Relaxed surfaces of HfZr3O8 (I-42m)

Miller indices refer to the conventional cell with roughly a = 5.1 Å, c = 10.6 Å. A slab's termination, or an adsorbate's site, needn't be the most stable one. Unless it was free, the lattice is the bulk crystal's, which may come from another functional.

A (001) slab with NH3 added as an adsorbate (H3Hf4NO32Zr12), relaxed in r2SCAN with the first 16 atoms held:
52
Lattice="5.0844 5.0844 0 -5.0844 5.0844 0 0 0 24.8863" pbc="T T F"
O 1.131 3.957 6.285
O 4.039 6.126 6.281
O -1.38 6.47 6.297
O 1.467 8.697 6.293
Zr -2.303 2.303 7.182
Zr 2.387 2.696 7.188
Hf -4.851 4.85 7.238
Hf -0.15 5.234 7.245
O -1.236 3.761 8.135
O -3.754 6.312 8.134
O 1.325 6.319 8.134
O -1.229 8.838 8.134
O -1.276 1.276 8.916
O 1.354 3.731 8.919
O -3.862 3.862 8.93
O -1.143 6.229 8.936
Zr 0.007 2.553 9.857
Zr -2.521 5.071 9.899
Zr 2.539 5.091 9.884
Zr 0.002 7.637 9.868
O -3.743 6.424 10.795
O 1.327 6.428 10.825
O -1.368 3.675 10.884
O -1.37 8.779 10.865
O 1.184 3.835 11.511
O 1.215 8.89 11.542
O -1.304 6.21 11.622
O 3.783 6.21 11.603
Hf 2.422 2.489 12.4
Hf 2.441 7.539 12.442
Zr -0.095 10.015 12.623
Zr -0.113 4.943 12.669
O -3.827 6.261 13.384
O -1.289 3.51 13.54
O 1.368 6.166 13.486
O -1.164 8.478 13.467
O 1.351 3.63 14.18
O 1.302 8.716 14.284
O -1.104 5.914 14.444
O 3.983 5.945 14.381
Zr 0.311 2.125 15.148
Zr 2.452 4.98 15.219
Zr -0.103 7.506 15.166
Zr -2.305 4.535 15.366
O -3.472 6.098 16.103
O -1.348 8.741 16.149
O -0.866 3.372 16.201
O 1.267 6.271 16.172
N -3.309 3.707 17.412
H 1.744 7.772 17.458
H 0.869 9.179 17.654
H -2.643 4.021 18.11

A (001) slab with NH3 added as an adsorbate (H3Hf4NO32Zr12), relaxed in r2SCAN with the first 16 atoms held:
52
Lattice="5.0844 5.0844 0 -5.0844 5.0844 0 0 0 24.8863" pbc="T T F"
O 1.131 3.957 6.285
O 4.039 6.126 6.281
O -1.38 6.47 6.297
O 1.467 8.697 6.293
Zr -2.303 2.303 7.182
Zr 2.387 2.696 7.188
Hf -4.851 4.85 7.238
Hf -0.15 5.234 7.245
O -1.236 3.761 8.135
O -3.754 6.312 8.134
O 1.325 6.319 8.134
O -1.229 8.838 8.134
O -1.276 1.276 8.916
O 1.354 3.731 8.919
O -3.862 3.862 8.93
O -1.143 6.229 8.936
Zr -0.002 2.556 9.86
Zr -2.551 5.099 9.894
Zr 2.548 5.079 9.885
Zr -0.001 7.632 9.873
O -1.364 3.714 10.843
O 1.347 6.436 10.823
O 1.317 1.345 10.855
O -1.362 8.78 10.857
O 1.221 3.857 11.51
O 1.231 8.931 11.535
O 3.816 6.239 11.602
O -1.284 6.267 11.612
Hf 2.476 2.546 12.437
Hf 2.5 7.61 12.404
Zr -0.047 5.018 12.631
Zr -0.002 10.119 12.65
O -1.122 3.474 13.433
O 1.305 6.351 13.438
O -3.659 6.244 13.501
O -1.215 8.678 13.506
O 1.368 3.742 14.179
O -3.71 3.718 14.273
O -1.059 6.007 14.417
O 4.039 6.015 14.406
Zr 0.004 2.529 15.138
Zr 2.834 4.673 15.246
Zr 0.313 7.271 15.173
Zr -2.617 5.045 15.342
O -1.151 3.767 16.128
O 1.598 6.068 16.138
O 1.38 1.458 16.166
O -1.008 8.515 16.196
N -3.533 4.066 17.373
H 0.534 9.094 17.432
H -3.12 3.172 17.624
H -3.226 4.751 18.055

A (001) slab with NH3 added as an adsorbate (H3Hf4NO32Zr12), relaxed in r2SCAN with the first 16 atoms held:
52
Lattice="5.0844 5.0844 0 -5.0844 5.0844 0 0 0 24.8863" pbc="T T F"
O 1.168 1.382 6.288
O -1.374 3.924 6.288
O 1.5 6.119 6.281
O -1.039 8.665 6.281
Zr -0.133 2.675 7.223
Zr 2.799 4.827 7.212
Zr -2.675 5.217 7.222
Zr 0.258 7.371 7.213
O -1.198 6.285 8.148
O 3.885 6.282 8.148
O -3.742 3.745 8.154
O 1.34 3.744 8.154
O -1.163 3.693 8.934
O 3.807 3.806 8.929
O -3.694 6.25 8.933
O 1.277 6.362 8.929
Hf -2.542 7.59 9.84
Zr 0.014 5.059 9.897
Zr 5.08 5.085 9.912
Hf 2.558 7.576 9.859
O -3.77 3.772 10.783
O 1.313 3.768 10.8
O -1.093 1.456 10.897
O -1.11 6.534 10.866
O -3.66 6.405 11.493
O 1.478 6.367 11.521
O -1.114 4.051 11.627
O 3.983 4.066 11.681
Zr 0.227 2.679 12.445
Zr 0.239 7.733 12.395
Zr -2.323 5.359 12.607
Zr 2.783 5.3 12.757
O -3.715 4.025 13.412
O 1.394 3.979 13.48
O -1.166 6.756 13.506
O -1.172 1.709 13.637
O 1.362 1.513 14.163
O 1.316 6.632 14.154
O -1.334 4.342 14.378
O 3.697 4.388 14.608
Zr -2.688 3.03 15.029
Hf -0.122 5.674 15.219
Hf 0.073 0.522 15.346
Zr 2.327 3.002 15.328
O -3.887 4.113 16.099
O 1.104 4.416 16.158
O -1.246 6.928 16.191
O -1.556 1.695 16.27
N 1.076 1.71 16.891
H -1.471 1.756 17.225
H -3.318 6.298 17.444
H 0.644 2.414 17.477

A (001) slab with NH3 added as an adsorbate (H3Hf4NO32Zr12), relaxed in r2SCAN with the first 16 atoms held:
52
Lattice="5.0844 5.0844 0 -5.0844 5.0844 0 0 0 24.8863" pbc="T T F"
O 1.131 3.957 6.285
O 4.039 6.126 6.281
O -1.38 6.47 6.297
O 1.467 8.697 6.293
Zr -2.303 2.303 7.182
Zr 2.387 2.696 7.188
Hf -4.851 4.85 7.238
Hf -0.15 5.234 7.245
O -1.236 3.761 8.135
O -3.754 6.312 8.134
O 1.325 6.319 8.134
O -1.229 8.838 8.134
O -1.276 1.276 8.916
O 1.354 3.731 8.919
O -3.862 3.862 8.93
O -1.143 6.229 8.936
Zr -0.004 2.571 9.855
Zr -2.541 5.088 9.898
Zr 2.531 5.096 9.9
Zr -0.011 7.653 9.86
O 1.336 1.366 10.786
O 1.317 6.445 10.819
O -1.404 3.666 10.89
O -1.397 8.758 10.884
O 1.155 3.856 11.503
O 1.176 8.911 11.48
O 3.759 6.186 11.632
O -1.324 6.199 11.657
Hf 2.384 2.486 12.405
Hf 2.399 7.567 12.391
Zr -0.116 9.977 12.645
Zr -0.166 4.911 12.708
O -3.817 6.212 13.39
O -1.321 3.46 13.536
O 1.378 6.151 13.515
O -1.261 8.511 13.555
O 1.255 3.578 14.1
O 1.294 8.666 14.103
O 4.036 5.867 14.434
O -1.047 5.852 14.527
Zr 2.448 4.869 15.065
Zr 0.282 2.096 15.171
Zr 0.156 7.373 15.205
Zr -2.366 4.478 15.359
O -3.503 6.072 16.123
O -0.953 3.309 16.196
O 1.307 5.954 16.155
O -1.553 8.484 16.194
N 1.241 8.501 16.815
H -1.679 8.311 17.132
H 0.813 9.265 17.323
H 1.696 7.882 17.474

A (001) slab with NH3 added as an adsorbate (H3Hf4NO32Zr12), relaxed in r2SCAN with the first 16 atoms held:
52
Lattice="5.0844 5.0844 0 -5.0844 5.0844 0 0 0 24.8863" pbc="T T F"
O 1.168 1.382 6.288
O -1.374 3.924 6.288
O 1.5 6.119 6.281
O -1.039 8.665 6.281
Zr -0.133 2.675 7.223
Zr 2.799 4.827 7.212
Zr -2.675 5.217 7.222
Zr 0.258 7.371 7.213
O -1.198 6.285 8.148
O 3.885 6.282 8.148
O -3.742 3.745 8.154
O 1.34 3.744 8.154
O -1.163 3.693 8.934
O 3.807 3.806 8.929
O -3.694 6.25 8.933
O 1.277 6.362 8.929
Zr -0.002 0.019 9.858
Hf -2.544 2.553 9.903
Hf 2.515 2.574 9.904
Zr -0.005 5.102 9.857
O -1.263 1.267 10.842
O -1.27 6.366 10.808
O 1.167 3.754 10.876
O 1.179 8.83 10.855
O 1.24 1.25 11.54
O 1.263 6.305 11.531
O -1.426 3.746 11.567
O 3.653 3.745 11.585
Zr -0.07 7.537 12.445
Zr -0.093 2.463 12.494
Zr -2.675 5.006 12.559
Zr 2.419 4.987 12.617
O -1.333 6.278 13.394
O 0.883 9.056 13.447
O 0.996 3.849 13.531
O 3.656 6.379 13.507
O 1.104 6.459 14.221
O 1.102 1.336 14.284
O -1.61 3.901 14.323
O 3.452 3.897 14.394
Hf 4.973 4.998 15.115
Hf -0.358 5.326 15.103
Zr 2.456 7.542 15.251
Zr 2.07 2.739 15.377
O -1.471 6.603 16.082
O 1.135 8.871 16.122
O 0.883 4.175 16.179
O 3.749 6.314 16.167
N 1.241 1.717 17.402
H 0.223 1.726 17.469
H -3.498 5.86 17.562
H 1.61 2.31 18.137

A (001) slab with NH3 added as an adsorbate (H3Hf4NO32Zr12), relaxed in r2SCAN with the first 16 atoms held:
52
Lattice="5.0844 5.0844 0 -5.0844 5.0844 0 0 0 24.8863" pbc="T T F"
O 1.168 1.382 6.288
O -1.374 3.924 6.288
O 1.5 6.119 6.281
O -1.039 8.665 6.281
Zr -0.133 2.675 7.223
Zr 2.799 4.827 7.212
Zr -2.675 5.217 7.222
Zr 0.258 7.371 7.213
O -1.198 6.285 8.148
O 3.885 6.282 8.148
O -3.742 3.745 8.154
O 1.34 3.744 8.154
O -1.163 3.693 8.934
O 3.807 3.806 8.929
O -3.694 6.25 8.933
O 1.277 6.362 8.929
Zr -0.009 0.024 9.86
Hf -2.544 2.553 9.902
Hf 2.515 2.573 9.899
Zr -0.012 5.106 9.861
O -3.815 3.837 10.817
O 1.261 3.851 10.848
O -1.341 6.301 10.851
O 3.747 6.285 10.873
O 1.209 1.305 11.521
O 1.238 6.364 11.54
O -1.346 3.705 11.579
O -1.35 8.79 11.569
Zr -2.646 5.057 12.446
Zr 2.45 5.033 12.497
Zr -0.111 2.462 12.61
Zr -0.091 7.537 12.552
O -1.125 6.014 13.444
O 1.181 8.878 13.394
O 1.279 3.697 13.508
O 3.838 6.126 13.528
O -3.719 6.229 14.214
O 1.328 6.226 14.287
O -1.201 8.609 14.322
O -1.204 3.502 14.386
Hf -0.103 5.017 15.114
Hf 0.227 9.856 15.1
Zr 2.441 2.499 15.247
Zr 2.726 7.204 15.376
O -3.585 3.655 16.081
O -1.309 6.271 16.117
O -0.916 0.933 16.176
O 1.214 3.795 16.165
H 1.703 5.336 17.432
N 1.727 6.357 17.403
H 0.802 6.728 17.598
H 2.353 6.672 18.136
